Relaxed point defects in TeSnBi2O8 (P-1)

Each is one defect in a periodic cell, named by the atoms that it adds and removes. Nearby atoms may have rearranged, and its site needn't be the most stable one. Unless it was free, the lattice is the bulk crystal's, which may come from another functional.

Sn in place of one Te atom (Bi10O40Sn6Te4, charge -2), relaxed in r2SCAN:
60
Lattice="8.3224 -4.598 -0.0749 -5.9515 -5.166 5.4318 -1.5446 -8.6245 -5.2195" pbc="T T T"
O 0.276 -8.073 -4.323
Bi 6.081 -12.12 -3.946
O 4.425 -14.552 -3.585
O 2.601 -9.932 -3.604
O 6.114 -10.243 -2.886
O -0.415 -10.336 -2.775
Sn 1.019 -8.934 -2.636
Sn 2.926 -13.481 -2.549
O 4.359 -12.078 -2.411
O 2.511 -7.571 -2.414
O -2.168 -12.171 -2.301
O 6.03 -7.862 -1.707
O 1.344 -12.483 -1.581
O -0.481 -7.865 -1.6
Bi 4.482 -10.238 -1.352
Bi 2.56 -5.684 -1.413
Bi -0.22 -14.85 -1.223
Bi -2.137 -10.295 -1.24
O 1.712 -9.837 -0.871
O 6.375 -5.23 -0.945
O -4.653 -9.743 -0.787
O -0.14 -5.225 -0.799
O -3.009 -14.459 -0.749
O 4.075 -6.756 -0.163
O 2.243 -2.192 -0.155
O -2.423 -6.775 -0.069
O 1.131 -15.92 0
O -0.576 -11.351 -0.038
Te 5.997 -6.885 -0.041
Te 4.162 -2.32 -0.031
Te 1.328 -11.471 0.065
Te -0.507 -6.906 0.074
O -3.139 -11.66 0.245
O 3.247 -11.598 0.189
Sn -5.165 -11.491 0.16
O 1.415 -7.036 0.197
O -0.409 -2.417 0.177
O -1.43 -16.23 0.284
O 5.63 -8.566 0.831
O 3.779 -3.954 0.905
O 1.002 -13.122 0.994
O -0.887 -8.56 0.979
Bi 2.93 -8.107 1.449
Bi 1.009 -3.553 1.387
Bi -1.789 -12.729 1.468
Bi -3.721 -8.217 1.459
O 1.322 -10.466 1.722
O -0.539 -5.928 1.74
O -5.098 -10.42 1.95
O 2.977 -6.219 2.447
O -1.7 -10.848 2.52
O -3.527 -6.301 2.477
Sn -0.232 -9.478 2.732
Sn -2.104 -4.898 2.7
Sn -6.679 -9.459 2.839
O 1.238 -8.109 2.947
O -5.257 -8.057 3.065
O -3.686 -3.935 3.589
O -1.784 -8.49 3.744
Bi -5.063 -6.142 4.084

Sn in place of one Te atom (Bi10O40Sn6Te4, charge -1, atomic moments summing to 0.9 μB), relaxed in r2SCAN:
60
Lattice="8.3224 -4.598 -0.0749 -5.9515 -5.166 5.4318 -1.5446 -8.6245 -5.2195" pbc="T T T"
O 0.264 -8.082 -4.321
Bi 6.061 -12.101 -3.949
O 4.444 -14.542 -3.578
O 2.595 -9.928 -3.607
O 6.11 -10.239 -2.879
O -0.425 -10.336 -2.771
Sn 2.921 -13.471 -2.566
Sn 1.023 -8.945 -2.617
O 4.369 -12.078 -2.415
O 2.498 -7.564 -2.419
O -2.164 -12.175 -2.308
O 6.024 -7.857 -1.703
O 1.35 -12.487 -1.579
O -0.5 -7.874 -1.607
Bi 2.573 -5.681 -1.405
Bi 4.482 -10.236 -1.338
Bi -0.219 -14.844 -1.233
Bi -2.116 -10.313 -1.237
O 1.721 -9.84 -0.863
O 6.377 -5.22 -0.937
O -4.639 -9.734 -0.788
O -0.132 -5.233 -0.809
O -3.003 -14.454 -0.747
O 4.076 -6.746 -0.152
O 2.234 -2.174 -0.15
O -2.423 -6.774 -0.062
O 1.134 -15.909 0.008
O -0.573 -11.351 -0.035
Te 5.998 -6.88 -0.04
Te 4.156 -2.314 -0.036
Te 1.334 -11.476 0.07
Te -0.509 -6.91 0.074
O -3.141 -11.671 0.238
O 3.256 -11.616 0.185
Sn -5.165 -11.491 0.16
O 1.413 -7.046 0.186
O -0.409 -2.418 0.171
O -1.433 -16.229 0.28
O 5.623 -8.558 0.841
O 3.77 -3.95 0.898
O 0.996 -13.126 0.992
O -0.888 -8.57 0.971
Bi 2.917 -8.11 1.441
Bi 1.009 -3.554 1.372
Bi -1.789 -12.736 1.479
Bi -3.693 -8.204 1.473
O 1.328 -10.471 1.726
O -0.534 -5.932 1.736
O -5.104 -10.412 1.932
O -1.702 -10.847 2.521
O -3.533 -6.291 2.479
O 2.991 -6.226 2.453
Sn -0.232 -9.478 2.732
Sn -2.095 -4.907 2.698
Sn -6.688 -9.451 2.841
O 1.239 -8.109 2.945
O -5.251 -8.067 3.063
O -3.679 -3.945 3.607
O -1.791 -8.485 3.739
Bi -5.09 -6.155 4.069
